Relaxed structures from a DFT study of the coincidence interface of Al(111) with Al2-terminated α-Al2O3(0001)

They can include metastable forms and reference structures, such as a clean host or a free molecule. Learned potentials proposed many of the starting structures, and made any amorphous part.

A periodic cell (Al111O48), relaxed in r2SCAN with the first 32 atoms held:
159
Lattice="8.4746 4.8928 0 -8.4746 4.8928 0 0 0 24.939" pbc="T T T"
Al 1.406 2.443 1.054
Al -2.832 4.89 1.054
Al 5.643 4.89 1.054
Al 1.406 7.336 1.054
Al -1.419 2.443 1.328
Al -5.656 4.89 1.328
Al 2.818 4.89 1.328
Al -1.419 7.336 1.328
Al 4.231 2.443 1.463
Al -0.007 4.89 1.463
Al 8.468 4.89 1.463
Al 4.231 7.336 1.463
O -1.29 0.753 22.61
O -5.527 3.199 22.61
O -2.948 3.177 22.61
O 2.947 3.199 22.61
O -0.02 3.4 22.61
O -7.185 5.623 22.61
O -1.29 5.646 22.61
O 1.29 5.623 22.61
O -4.257 5.847 22.61
O 4.218 5.847 22.61
O -2.948 8.069 22.61
O -0.02 8.293 22.61
Al 1.406 2.443 23.395
Al -2.832 4.89 23.395
Al 5.643 4.89 23.395
Al 1.406 7.336 23.395
Al 4.231 2.443 23.913
Al -0.007 4.89 23.913
Al 8.468 4.89 23.913
Al 4.231 7.336 23.913
Al -4.235 4.103 3.647
Al 7.025 4.078 3.649
Al 2.791 1.624 3.654
Al 0.005 1.654 3.653
Al -1.449 4.075 3.652
Al 1.419 4.053 3.65
Al 4.241 4.103 3.652
Al -2.819 6.498 3.654
Al 0.002 6.548 3.654
Al 2.789 6.525 3.652
Al 5.657 6.503 3.655
Al 1.422 8.95 3.652
Al -1.413 0.825 5.943
Al -0.012 3.258 5.941
Al 2.82 3.276 5.941
Al 5.643 3.264 5.942
Al 1.401 5.704 5.942
Al -0.021 8.152 5.94
Al -5.659 3.272 5.953
Al -2.829 3.26 5.95
Al -7.059 5.704 5.956
Al -4.254 5.711 5.952
Al -1.428 5.712 5.954
Al 4.222 5.718 5.955
Al 4.229 2.445 8.26
Al -4.247 2.474 8.29
Al -1.425 2.455 8.257
Al 1.399 2.461 8.264
Al -5.64 4.887 8.296
Al -2.852 4.888 8.305
Al -0.008 4.898 8.259
Al 2.811 4.896 8.256
Al 5.645 4.895 8.264
Al 8.459 4.898 8.259
Al -1.42 7.348 8.253
Al 1.406 7.347 8.265
Al -0.002 1.629 10.561
Al -2.847 1.67 10.562
Al -7.047 4.086 10.564
Al -1.443 4.083 10.563
Al 1.4 4.094 10.56
Al 4.227 4.086 10.556
Al 7.062 4.082 10.558
Al -5.642 6.519 10.561
Al -2.848 6.515 10.559
Al -0.011 6.526 10.558
Al 2.837 6.563 10.561
Al -5.659 3.302 12.841
Al -2.824 3.289 12.835
Al -4.251 5.638 12.823
Al -1.457 0.846 12.863
Al -0.012 3.215 12.868
Al 2.776 3.296 12.859
Al 5.688 3.289 12.863
Al -7.015 5.722 12.866
Al -1.46 5.735 12.861
Al 1.45 5.736 12.869
Al 4.225 5.671 12.86
Al -0.007 8.115 12.863
Al -0.009 0.008 14.91
Al -0.006 4.888 14.91
Al -4.246 7.319 14.894
Al 4.223 7.339 14.91
Al -1.424 2.445 15.243
Al -5.66 4.882 15.252
Al 2.821 4.884 15.257
Al -1.419 7.337 15.255
O -0.01 1.494 16.197
O -4.246 3.94 16.196
O 4.229 3.938 16.191
O -1.304 4.139 16.191
O 1.292 4.142 16.194
O -0.009 6.386 16.194
O -5.541 6.583 16.19
O -2.946 6.586 16.188
O 2.934 6.583 16.195
O 5.527 6.588 16.191
O -1.304 9.032 16.191
O 1.288 9.034 16.193
Al 1.406 2.441 16.958
Al -2.831 4.889 16.959
Al 5.642 4.889 16.957
Al 1.405 7.335 16.959
Al 4.23 2.443 17.513
Al -0.006 4.889 17.52
Al 8.467 4.889 17.52
Al 4.231 7.335 17.52
O 1.403 0.95 18.335
O 0.115 3.191 18.335
O 2.699 3.186 18.333
O -2.834 3.397 18.335
O 5.64 3.396 18.333
O -4.122 5.638 18.333
O -1.538 5.632 18.334
O 4.352 5.637 18.334
O 6.936 5.632 18.335
O 1.403 5.843 18.336
O 0.114 8.084 18.335
O 2.699 8.079 18.335
Al -1.419 2.442 19.118
Al -5.656 4.889 19.117
Al 2.818 4.888 19.118
Al -1.42 7.336 19.117
Al 1.406 2.442 19.625
Al -2.832 4.889 19.626
Al 5.643 4.889 19.625
Al 1.406 7.336 19.626
O -2.71 1.693 20.471
O -0.125 1.7 20.471
O -1.423 3.936 20.472
O -6.947 4.14 20.472
O -4.362 4.147 20.471
O 1.528 4.139 20.471
O 4.113 4.146 20.471
O -5.66 6.382 20.472
O 2.814 6.382 20.472
O -2.71 6.586 20.471
O -0.125 6.593 20.472
O -1.423 8.828 20.471
Al 4.231 2.443 21.247
Al -0.007 4.889 21.248
Al 8.468 4.889 21.248
Al 4.231 7.336 21.247
Al -1.419 2.443 21.778
Al -5.657 4.89 21.778
Al 2.818 4.889 21.779
Al -1.419 7.336 21.779

A periodic cell (Al111O48), relaxed in r2SCAN with the first 32 atoms held:
159
Lattice="8.4746 4.8928 0 -8.4746 4.8928 0 0 0 24.939" pbc="T T T"
Al 1.406 2.443 1.054
Al -2.832 4.89 1.054
Al 5.643 4.89 1.054
Al 1.406 7.336 1.054
Al -1.419 2.443 1.328
Al -5.656 4.89 1.328
Al 2.818 4.89 1.328
Al -1.419 7.336 1.328
Al 4.231 2.443 1.463
Al -0.007 4.89 1.463
Al 8.468 4.89 1.463
Al 4.231 7.336 1.463
O -1.29 0.753 22.61
O -5.527 3.199 22.61
O -2.948 3.177 22.61
O 2.947 3.199 22.61
O -0.02 3.4 22.61
O -7.185 5.623 22.61
O -1.29 5.646 22.61
O 1.29 5.623 22.61
O -4.257 5.847 22.61
O 4.218 5.847 22.61
O -2.948 8.069 22.61
O -0.02 8.293 22.61
Al 1.406 2.443 23.395
Al -2.832 4.89 23.395
Al 5.643 4.89 23.395
Al 1.406 7.336 23.395
Al 4.231 2.443 23.913
Al -0.007 4.89 23.913
Al 8.468 4.89 23.913
Al 4.231 7.336 23.913
Al 2.779 1.631 3.652
Al -0.005 1.656 3.655
Al -4.239 4.102 3.654
Al -1.456 4.075 3.651
Al 1.412 4.053 3.653
Al 4.228 4.101 3.654
Al 7.018 4.075 3.651
Al -2.826 6.502 3.66
Al 2.78 6.523 3.656
Al 5.65 6.503 3.653
Al -0.007 6.551 3.653
Al 1.408 8.949 3.656
Al 1.395 0.815 5.955
Al -2.843 3.263 5.952
Al -0.029 3.266 5.956
Al 2.8 3.27 5.956
Al 5.63 3.262 5.953
Al -4.266 5.711 5.956
Al -1.433 5.716 5.957
Al 1.388 5.707 5.955
Al 4.209 5.71 5.956
Al 7.039 5.717 5.955
Al -0.031 8.159 5.956
Al 2.802 8.166 5.958
Al 1.381 2.446 8.277
Al -1.438 2.455 8.272
Al 4.206 2.456 8.266
Al -5.683 4.9 8.28
Al -2.856 4.904 8.278
Al -0.033 4.9 8.287
Al 2.791 4.901 8.264
Al 5.619 4.903 8.281
Al 8.445 4.907 8.27
Al 1.377 7.344 8.268
Al 4.203 7.348 8.265
Al -1.445 7.352 8.269
Al -0.063 1.647 10.602
Al 2.79 1.641 10.571
Al -2.867 1.661 10.6
Al -4.264 4.071 10.611
Al -1.478 4.074 10.63
Al 1.377 4.091 10.574
Al 4.194 4.074 10.561
Al 7.033 4.093 10.575
Al -2.865 6.531 10.573
Al -0.039 6.526 10.564
Al 2.798 6.543 10.569
Al 1.357 8.987 10.568
Al 4.206 5.682 12.845
Al -1.546 0.924 12.923
Al 1.402 0.855 12.866
Al -0.093 3.249 12.87
Al -5.715 3.305 12.859
Al 2.748 3.286 12.88
Al 5.661 3.301 12.864
Al -4.261 5.626 12.866
Al -1.508 5.705 12.871
Al 1.429 5.735 12.864
Al -0.05 8.094 12.861
Al -0.022 4.891 14.907
Al -4.247 7.322 14.901
Al 4.213 7.32 14.875
Al -0.005 9.733 14.902
Al -5.647 4.888 15.241
Al -1.424 7.327 15.246
Al -1.362 2.414 15.295
Al 2.809 4.863 15.255
O 0.01 1.482 16.203
O -2.936 1.704 16.18
O -4.225 3.932 16.166
O 4.231 3.938 16.192
O -1.303 4.127 16.195
O 1.289 4.132 16.196
O -0.009 6.378 16.196
O -5.533 6.577 16.198
O -2.943 6.586 16.196
O 2.939 6.578 16.176
O -1.3 9.028 16.196
O 1.298 9.025 16.189
Al 1.42 2.436 16.968
Al -2.827 4.886 16.959
Al 5.644 4.888 16.955
Al 1.411 7.327 16.953
Al -0.001 4.884 17.521
Al -4.236 7.332 17.516
Al 4.239 7.334 17.504
Al 0 9.777 17.52
O 1.409 0.946 18.337
O 0.119 3.188 18.337
O 2.704 3.183 18.335
O -2.832 3.395 18.331
O 5.644 3.395 18.334
O -4.118 5.631 18.331
O -1.534 5.629 18.335
O 4.358 5.637 18.326
O 6.94 5.632 18.332
O 1.41 5.841 18.33
O 0.121 8.08 18.334
O 2.707 8.076 18.324
Al -1.417 2.441 19.121
Al -5.651 4.884 19.118
Al 2.825 4.887 19.117
Al -1.415 7.333 19.118
Al 1.409 2.44 19.63
Al -2.829 4.887 19.626
Al 5.647 4.888 19.624
Al 1.409 7.333 19.623
O -2.708 1.692 20.47
O -0.123 1.698 20.472
O -1.422 3.933 20.471
O -6.943 4.137 20.469
O -4.36 4.145 20.47
O 1.53 4.139 20.471
O 4.115 4.147 20.469
O -5.657 6.38 20.472
O 2.817 6.381 20.468
O -2.708 6.585 20.47
O -0.122 6.591 20.47
O -1.42 8.827 20.47
Al 4.233 2.443 21.249
Al -0.005 4.889 21.249
Al 4.232 7.335 21.248
Al -0.004 9.78 21.249
Al -1.418 2.442 21.781
Al -5.655 4.889 21.78
Al 2.819 4.889 21.78
Al -1.418 7.335 21.78

A periodic cell (Al113O48), relaxed in r2SCAN with the first 32 atoms held:
161
Lattice="8.4746 4.8928 0 -8.4746 4.8928 0 0 0 24.939" pbc="T T T"
Al 1.406 2.443 1.054
Al -2.831 4.89 1.054
Al 5.643 4.89 1.054
Al 1.406 7.336 1.054
Al -1.419 2.443 1.328
Al -5.656 4.89 1.328
Al 2.818 4.89 1.328
Al -1.419 7.336 1.328
Al 4.231 2.443 1.463
Al -0.007 4.89 1.463
Al 8.468 4.89 1.463
Al 4.231 7.336 1.463
O -1.29 0.753 22.61
O -5.527 3.199 22.61
O -2.947 3.177 22.61
O 2.947 3.199 22.61
O -0.02 3.4 22.61
O -7.185 5.623 22.61
O -1.29 5.646 22.61
O 1.29 5.623 22.61
O -4.257 5.847 22.61
O 4.218 5.847 22.61
O -2.947 8.069 22.61
O -0.02 8.293 22.61
Al 1.406 2.443 23.395
Al -2.831 4.89 23.395
Al 5.643 4.89 23.395
Al 1.406 7.336 23.395
Al 4.231 2.443 23.913
Al -0.007 4.89 23.913
Al 8.468 4.89 23.913
Al 4.231 7.336 23.913
Al 2.788 1.627 3.624
Al 0.01 1.654 3.626
Al 1.421 4.049 3.624
Al -4.23 4.101 3.624
Al -1.448 4.074 3.624
Al 4.25 4.104 3.624
Al 7.02 4.076 3.624
Al -2.817 6.493 3.626
Al 0.008 6.546 3.624
Al 2.787 6.521 3.626
Al 5.659 6.489 3.624
Al 1.422 8.941 3.624
Al -2.833 3.25 5.893
Al -0.005 3.263 5.898
Al 2.827 3.262 5.893
Al -7.062 5.703 5.903
Al -4.248 5.7 5.903
Al -1.416 5.702 5.898
Al 1.401 5.704 5.898
Al 4.228 5.707 5.905
Al 7.058 5.707 5.905
Al -2.831 8.148 5.905
Al -0.014 8.157 5.893
Al 2.817 8.158 5.903
Al -4.248 2.455 8.188
Al -1.412 2.456 8.182
Al 1.427 2.453 8.187
Al -5.656 4.89 8.215
Al -2.833 4.867 8.187
Al -0.007 4.89 8.207
Al 2.804 4.89 8.182
Al 5.643 4.89 8.187
Al -4.252 7.326 8.188
Al -1.412 7.323 8.182
Al 1.387 7.349 8.187
Al 0.006 9.78 8.188
Al -2.826 1.643 10.417
Al 0.05 1.658 10.402
Al 4.215 4.072 10.417
Al -2.834 6.456 10.402
Al 2.764 6.555 10.402
Al -1.409 8.954 10.417
Al -7.081 4.093 10.516
Al -4.253 4.054 10.516
Al -1.405 4.064 10.504
Al 1.408 4.092 10.504
Al -5.634 6.522 10.516
Al -0.023 6.513 10.504
Al -1.265 0.881 12.564
Al 4.094 5.804 12.564
Al -2.849 7.984 12.564
Al 1.467 0.851 12.842
Al -2.766 3.246 12.838
Al 0.008 3.234 12.833
Al 2.797 3.322 12.838
Al -4.241 5.633 12.842
Al -1.448 5.705 12.833
Al 1.42 5.73 12.833
Al -0.05 8.101 12.838
Al 2.754 8.185 12.842
Al 5.643 4.89 14.272
Al -0.007 4.89 14.905
Al 8.463 4.897 14.881
Al -4.235 7.336 14.881
Al 4.227 7.328 14.881
Al -1.439 2.446 15.257
Al -5.656 4.89 15.258
Al 2.826 4.871 15.257
Al -1.406 7.352 15.257
O -0.016 1.491 16.179
O 2.933 1.695 16.189
O -4.243 3.941 16.189
O -1.305 4.146 16.192
O 1.287 4.137 16.192
O -0.001 6.386 16.192
O -2.945 6.597 16.179
O 2.941 6.581 16.179
O 1.29 9.033 16.189
O -2.931 1.701 16.295
O 4.217 3.951 16.295
O -1.306 9.017 16.295
Al 1.4 2.438 16.955
Al -2.833 4.898 16.955
Al 1.414 7.333 16.955
Al 5.643 4.89 17.114
Al -4.238 2.449 17.524
Al 4.223 2.445 17.524
Al -0.007 4.89 17.518
Al -0.005 9.775 17.524
O 1.4 0.949 18.332
O 0.11 3.189 18.333
O -4.123 5.641 18.332
O -1.537 5.639 18.333
O 1.408 5.841 18.333
O 2.703 8.078 18.332
O 2.689 3.18 18.351
O -2.835 3.409 18.351
O 5.633 3.394 18.384
O 4.353 5.646 18.384
O 6.944 5.629 18.384
O 0.126 8.079 18.351
Al -1.419 2.45 19.129
Al -5.656 4.89 19.118
Al 2.812 4.886 19.129
Al -1.413 7.332 19.129
Al 1.405 2.443 19.627
Al -2.831 4.891 19.627
Al 1.407 7.335 19.627
Al 5.643 4.89 19.697
O -2.709 1.698 20.493
O -0.121 1.704 20.479
O -1.421 3.937 20.474
O -6.944 4.141 20.472
O -4.364 4.148 20.472
O 1.526 4.141 20.474
O 4.108 4.145 20.493
O -5.661 6.38 20.472
O 2.81 6.384 20.479
O -2.708 6.582 20.479
O -0.124 6.591 20.474
O -1.419 8.825 20.493
Al -0.007 4.89 21.25
Al -4.245 7.329 21.253
Al 4.226 7.341 21.253
Al 0 9.784 21.253
Al -1.418 2.445 21.785
Al -5.656 4.89 21.778
Al 2.816 4.889 21.785
Al -1.418 7.334 21.785

A periodic cell (Al113O48), relaxed in r2SCAN with the first 32 atoms held:
161
Lattice="8.4746 4.8928 0 -8.4746 4.8928 0 0 0 24.939" pbc="T T T"
Al 1.406 2.443 1.054
Al -2.832 4.89 1.054
Al 5.643 4.89 1.054
Al 1.406 7.336 1.054
Al -1.419 2.443 1.328
Al -5.656 4.89 1.328
Al 2.818 4.89 1.328
Al -1.419 7.336 1.328
Al 4.231 2.443 1.463
Al -0.007 4.89 1.463
Al 8.468 4.89 1.463
Al 4.231 7.336 1.463
O -1.29 0.753 22.61
O -5.527 3.199 22.61
O -2.948 3.177 22.61
O 2.947 3.199 22.61
O -0.02 3.4 22.61
O -7.185 5.623 22.61
O -1.29 5.646 22.61
O 1.29 5.623 22.61
O -4.257 5.847 22.61
O 4.218 5.847 22.61
O -2.948 8.07 22.61
O -0.02 8.293 22.61
Al 1.406 2.443 23.395
Al -2.832 4.89 23.395
Al 5.643 4.89 23.395
Al 1.406 7.336 23.395
Al 4.231 2.443 23.913
Al -0.007 4.89 23.913
Al 8.468 4.89 23.913
Al 4.231 7.336 23.913
Al 2.789 1.627 3.624
Al 0.008 1.654 3.624
Al 1.421 4.047 3.625
Al -4.228 4.101 3.625
Al -1.449 4.073 3.624
Al 4.245 4.1 3.624
Al 7.024 4.075 3.625
Al -2.817 6.496 3.624
Al 2.783 6.522 3.624
Al 5.659 6.495 3.624
Al 0.013 6.55 3.624
Al 1.422 8.936 3.624
Al -2.825 3.257 5.903
Al -0.011 3.254 5.903
Al 2.821 3.255 5.898
Al 5.639 3.258 5.898
Al -7.07 5.696 5.893
Al -4.243 5.71 5.898
Al -1.411 5.709 5.893
Al 1.406 5.702 5.904
Al 4.224 5.71 5.893
Al 7.054 5.711 5.903
Al -0.009 8.153 5.904
Al 2.821 8.153 5.904
Al -0.011 0.009 8.188
Al -1.419 2.443 8.214
Al 1.404 2.42 8.186
Al 4.231 2.443 8.207
Al -5.649 4.902 8.181
Al -2.811 4.899 8.186
Al -0.015 4.88 8.188
Al 2.825 4.877 8.181
Al 5.624 4.903 8.186
Al -1.434 7.336 8.181
Al 1.406 7.336 8.186
Al 4.243 7.334 8.188
Al 1.403 4.01 10.402
Al -7.063 4.089 10.416
Al -4.188 4.104 10.402
Al 7.002 4.108 10.402
Al -0.023 6.518 10.416
Al 2.828 6.508 10.416
Al -2.844 1.646 10.515
Al -0.016 1.608 10.515
Al -1.397 4.076 10.515
Al 4.214 4.067 10.503
Al -5.642 6.51 10.503
Al -2.83 6.538 10.503
Al -5.503 3.327 12.564
Al 1.388 5.538 12.564
Al -0.143 8.25 12.564
Al -0.004 3.187 12.841
Al -2.77 3.297 12.841
Al 2.79 3.259 12.832
Al 5.658 3.283 12.832
Al -7.004 5.692 12.837
Al -4.23 5.68 12.832
Al 4.187 5.655 12.837
Al 6.992 5.739 12.841
Al -1.44 5.768 12.837
Al 1.406 7.336 14.274
Al 4.231 2.443 14.906
Al 0.003 4.89 14.881
Al 4.226 7.344 14.881
Al -0.011 9.774 14.881
Al -1.419 2.443 15.258
Al -5.676 4.893 15.256
Al 2.831 4.905 15.256
Al -1.412 7.317 15.256
O -0.006 1.494 16.19
O 2.932 1.699 16.192
O -4.253 3.937 16.179
O 4.236 3.939 16.192
O -1.304 4.141 16.19
O 1.292 4.151 16.179
O -2.951 6.584 16.192
O 5.527 6.587 16.19
O -1.296 9.027 16.179
O -7.168 4.146 16.294
O -0.019 6.399 16.294
O 2.93 6.571 16.294
Al 1.405 2.451 16.955
Al -2.838 4.884 16.955
Al 5.651 4.887 16.955
Al 1.406 7.336 17.116
Al -0.001 0.003 17.524
Al 4.231 2.443 17.518
Al -0.014 4.892 17.524
Al 4.233 7.328 17.524
O 0.115 3.195 18.332
O 2.7 3.193 18.333
O -2.837 3.396 18.332
O 5.645 3.394 18.333
O -4.127 5.636 18.333
O 6.94 5.632 18.332
O 1.402 0.963 18.351
O -1.548 5.627 18.351
O 4.362 5.633 18.351
O 1.395 5.84 18.384
O 0.115 8.093 18.384
O 2.707 8.075 18.384
Al -1.419 2.443 19.118
Al -5.656 4.897 19.129
Al 2.824 4.886 19.129
Al -1.426 7.333 19.129
Al 1.406 2.444 19.627
Al -2.833 4.889 19.627
Al 5.644 4.889 19.627
Al 1.406 7.336 19.697
O -2.707 1.694 20.472
O -0.126 1.702 20.472
O -1.423 3.933 20.472
O -6.946 4.145 20.493
O 1.529 4.135 20.479
O 4.113 4.145 20.474
O -4.358 4.15 20.479
O -5.659 6.383 20.474
O 2.818 6.379 20.493
O -2.712 6.587 20.474
O -0.129 6.591 20.493
O -1.428 8.83 20.479
Al 4.231 2.443 21.25
Al -0.008 4.883 21.253
Al 8.463 4.894 21.253
Al 4.237 7.338 21.253
Al -1.419 2.443 21.778
Al -5.655 4.892 21.785
Al 2.819 4.888 21.785
Al -1.421 7.336 21.785

A slab (Al112O48), relaxed in r2SCAN with the first 32 atoms held:
160
Lattice="8.4746 4.8928 0 -8.4746 4.8928 0 0 0 35.6337" pbc="T T F"
O -1.29 0.753 16.252
O -5.527 3.199 16.252
O -2.948 3.177 16.252
O 2.947 3.199 16.252
O -0.02 3.4 16.252
O -7.185 5.623 16.252
O -1.29 5.646 16.252
O 1.29 5.623 16.252
O -4.257 5.846 16.252
O 4.218 5.846 16.252
O -2.948 8.069 16.252
O -0.02 8.293 16.252
Al 1.406 2.443 17.036
Al -2.832 4.89 17.036
Al 5.643 4.89 17.036
Al 1.406 7.336 17.036
Al 4.231 2.443 17.554
Al -0.007 4.89 17.554
Al 8.468 4.89 17.554
Al 4.231 7.336 17.554
Al 1.406 2.443 19.635
Al -2.832 4.89 19.635
Al 5.643 4.89 19.635
Al 1.406 7.336 19.635
Al -1.419 2.443 19.908
Al -5.657 4.89 19.908
Al 2.818 4.89 19.908
Al -1.419 7.336 19.908
Al 4.231 2.443 20.044
Al -0.007 4.89 20.044
Al 8.468 4.89 20.044
Al 4.231 7.336 20.044
Al -1.436 0.85 6.482
Al -0.031 3.225 6.482
Al -5.673 3.297 6.482
Al -2.79 3.254 6.482
Al 2.801 3.297 6.482
Al -7.027 5.7 6.482
Al -4.269 5.671 6.482
Al -1.436 5.743 6.482
Al 1.447 5.7 6.482
Al 4.206 5.671 6.482
Al -2.79 8.147 6.482
Al -0.031 8.118 6.482
Al 4.231 2.443 8.547
Al -0.007 4.89 8.547
Al 8.468 4.89 8.547
Al 4.231 7.336 8.547
Al -1.419 2.443 8.889
Al -5.657 4.89 8.889
Al 2.818 4.89 8.889
Al -1.419 7.336 8.889
O -0.01 1.495 9.836
O -4.247 3.941 9.836
O 4.227 3.941 9.836
O -1.303 4.137 9.836
O 1.293 4.143 9.836
O -0.01 6.388 9.836
O -5.54 6.584 9.836
O -2.945 6.59 9.836
O 2.935 6.584 9.836
O 5.53 6.59 9.836
O -1.303 9.03 9.836
O 1.293 9.036 9.836
Al 1.406 2.443 10.599
Al -2.832 4.89 10.599
Al 5.643 4.89 10.599
Al 1.406 7.336 10.599
Al 4.231 2.443 11.158
Al -0.007 4.89 11.158
Al 8.468 4.89 11.158
Al 4.231 7.336 11.158
O 1.403 0.951 11.976
O 0.115 3.192 11.976
O 2.699 3.186 11.976
O -2.835 3.398 11.976
O 5.64 3.398 11.976
O -4.122 5.638 11.976
O -1.538 5.633 11.976
O 4.353 5.638 11.976
O 6.936 5.633 11.976
O 1.403 5.844 11.976
O 0.115 8.085 11.976
O 2.699 8.079 11.976
Al -1.419 2.443 12.757
Al -5.657 4.89 12.757
Al 2.818 4.89 12.757
Al -1.419 7.336 12.757
Al 1.406 2.443 13.266
Al -2.832 4.89 13.266
Al 5.643 4.89 13.266
Al 1.406 7.336 13.266
O -2.71 1.694 14.113
O -0.125 1.7 14.113
O -1.423 3.936 14.113
O -6.947 4.14 14.113
O -4.362 4.147 14.113
O 1.527 4.14 14.113
O 4.113 4.147 14.113
O -5.66 6.382 14.113
O 2.814 6.382 14.113
O -2.71 6.586 14.113
O -0.125 6.593 14.113
O -1.423 8.828 14.113
Al 4.231 2.443 14.888
Al -0.007 4.89 14.888
Al 8.468 4.89 14.888
Al 4.231 7.336 14.888
Al -1.419 2.443 15.418
Al -5.657 4.89 15.418
Al 2.818 4.89 15.418
Al -1.419 7.336 15.418
Al 0.002 1.649 22.231
Al 2.795 1.625 22.231
Al -4.235 4.095 22.231
Al -1.442 4.071 22.231
Al 1.42 4.056 22.231
Al 4.24 4.095 22.231
Al 7.032 4.071 22.231
Al -2.818 6.502 22.231
Al 0.002 6.542 22.231
Al 2.795 6.518 22.231
Al 5.657 6.502 22.231
Al 1.42 8.948 22.231
Al 1.404 0.811 24.536
Al -2.833 3.257 24.536
Al -0.007 3.261 24.536
Al 2.82 3.258 24.536
Al 5.641 3.257 24.536
Al -4.244 5.707 24.536
Al -1.417 5.704 24.536
Al 1.404 5.704 24.536
Al 4.23 5.707 24.536
Al 7.057 5.704 24.536
Al -0.007 8.153 24.536
Al 2.82 8.15 24.536
Al -1.419 2.443 26.834
Al 4.231 2.443 26.845
Al -5.657 4.89 26.834
Al -0.007 4.89 26.845
Al 2.818 4.89 26.834
Al 8.468 4.89 26.845
Al -1.419 7.336 26.834
Al 4.231 7.336 26.845
Al 1.406 2.443 26.857
Al -2.832 4.89 26.857
Al 5.643 4.89 26.857
Al 1.406 7.336 26.857
Al 0.004 1.625 29.186
Al 2.815 1.639 29.186
Al -4.233 4.071 29.186
Al -1.422 4.085 29.186
Al 1.398 4.066 29.186
Al 4.242 4.071 29.186
Al 7.053 4.085 29.186
Al -2.84 6.512 29.186
Al 0.004 6.517 29.186
Al 2.815 6.532 29.186
Al 5.635 6.512 29.186
Al 1.398 8.959 29.186

A periodic cell (Al112O48), relaxed in r2SCAN with the first 32 atoms held:
160
Lattice="8.4746 4.8928 0 -8.4746 4.8928 0 0 0 24.939" pbc="T T T"
Al 1.406 2.443 1.054
Al -2.832 4.89 1.054
Al 5.643 4.89 1.054
Al 1.406 7.336 1.054
Al -1.419 2.443 1.328
Al -5.656 4.89 1.328
Al 2.818 4.89 1.328
Al -1.419 7.336 1.328
Al 4.231 2.443 1.463
Al -0.007 4.89 1.463
Al 8.468 4.89 1.463
Al 4.231 7.336 1.463
O -1.29 0.753 22.61
O -5.527 3.199 22.61
O -2.948 3.177 22.61
O 2.947 3.199 22.61
O -0.02 3.4 22.61
O -7.185 5.623 22.61
O -1.29 5.646 22.61
O 1.29 5.623 22.61
O -4.257 5.847 22.61
O 4.218 5.847 22.61
O -2.948 8.069 22.61
O -0.02 8.293 22.61
Al 1.406 2.443 23.395
Al -2.832 4.89 23.395
Al 5.643 4.89 23.395
Al 1.406 7.336 23.395
Al 4.231 2.443 23.913
Al -0.007 4.89 23.913
Al 8.468 4.89 23.913
Al 4.231 7.336 23.913
Al 2.79 1.627 3.649
Al 0.006 1.653 3.649
Al -4.231 4.099 3.649
Al -1.447 4.073 3.649
Al 1.421 4.05 3.649
Al 4.244 4.099 3.649
Al 7.027 4.073 3.649
Al -2.817 6.497 3.649
Al 0.006 6.545 3.649
Al 2.79 6.519 3.649
Al 5.658 6.497 3.649
Al 1.421 8.943 3.649
Al -2.829 3.255 5.945
Al -0.011 3.258 5.945
Al 2.82 3.263 5.945
Al -7.066 5.702 5.945
Al -4.248 5.704 5.945
Al -1.418 5.709 5.945
Al 1.409 5.702 5.945
Al 4.226 5.704 5.945
Al 7.057 5.709 5.945
Al -2.829 8.148 5.945
Al -0.011 8.151 5.945
Al 2.82 8.156 5.945
Al -1.419 2.443 8.26
Al 1.406 2.443 8.266
Al 4.231 2.443 8.261
Al -5.656 4.89 8.26
Al -2.832 4.89 8.266
Al -0.007 4.89 8.261
Al 2.818 4.89 8.26
Al 5.643 4.89 8.266
Al 8.468 4.89 8.261
Al -1.419 7.336 8.26
Al 1.406 7.336 8.266
Al 4.231 7.336 8.261
Al -0.008 1.623 10.553
Al -4.246 4.07 10.553
Al -1.414 4.075 10.553
Al 1.403 4.078 10.553
Al 4.229 4.07 10.553
Al -5.652 6.521 10.553
Al -2.835 6.524 10.553
Al -0.008 6.516 10.553
Al 2.823 6.521 10.553
Al 5.64 6.524 10.553
Al -1.414 8.968 10.553
Al 1.403 8.971 10.553
Al -1.454 0.839 12.859
Al -0.012 3.215 12.859
Al -5.691 3.285 12.859
Al -2.791 3.276 12.859
Al 2.783 3.285 12.859
Al -7.028 5.722 12.859
Al -4.249 5.661 12.859
Al -1.454 5.731 12.859
Al 1.446 5.722 12.859
Al 4.225 5.661 12.859
Al -0.012 8.108 12.859
Al -2.791 8.169 12.859
Al 4.231 2.443 14.906
Al -0.007 4.89 14.906
Al 8.468 4.89 14.906
Al 4.231 7.336 14.906
Al -1.419 2.443 15.25
Al -5.656 4.89 15.25
Al 2.818 4.89 15.25
Al -1.419 7.336 15.25
O -0.009 1.494 16.193
O -4.246 3.941 16.193
O 4.229 3.941 16.193
O -1.303 4.139 16.193
O 1.291 4.142 16.193
O -0.009 6.387 16.193
O -5.54 6.585 16.193
O -2.946 6.589 16.193
O 2.935 6.585 16.193
O 5.529 6.589 16.193
O -1.303 9.032 16.193
O 1.291 9.035 16.193
Al 1.406 2.443 16.958
Al -2.832 4.89 16.958
Al 5.643 4.89 16.958
Al 1.406 7.336 16.958
Al 4.231 2.443 17.518
Al -0.007 4.89 17.518
Al 8.468 4.89 17.518
Al 4.231 7.336 17.518
O 1.403 0.951 18.335
O 0.115 3.192 18.335
O 2.699 3.187 18.335
O -2.834 3.398 18.335
O 5.64 3.398 18.335
O -4.122 5.638 18.335
O -1.538 5.633 18.335
O 4.353 5.638 18.335
O 6.937 5.633 18.335
O 1.403 5.844 18.335
O 0.115 8.084 18.335
O 2.699 8.079 18.335
Al -1.419 2.443 19.117
Al -5.656 4.89 19.117
Al 2.818 4.89 19.117
Al -1.419 7.336 19.117
Al 1.406 2.443 19.625
Al -2.832 4.89 19.625
Al 5.643 4.89 19.625
Al 1.406 7.336 19.625
O -2.71 1.694 20.471
O -0.125 1.7 20.471
O -1.423 3.936 20.471
O -6.947 4.14 20.471
O -4.362 4.147 20.471
O 1.528 4.14 20.471
O 4.113 4.147 20.471
O -5.66 6.382 20.471
O 2.814 6.382 20.471
O -2.71 6.587 20.471
O -0.125 6.593 20.471
O -1.423 8.828 20.471
Al 4.231 2.443 21.248
Al -0.007 4.89 21.248
Al 8.468 4.89 21.248
Al 4.231 7.336 21.248
Al -1.419 2.443 21.778
Al -5.656 4.89 21.778
Al 2.818 4.89 21.778
Al -1.419 7.336 21.778
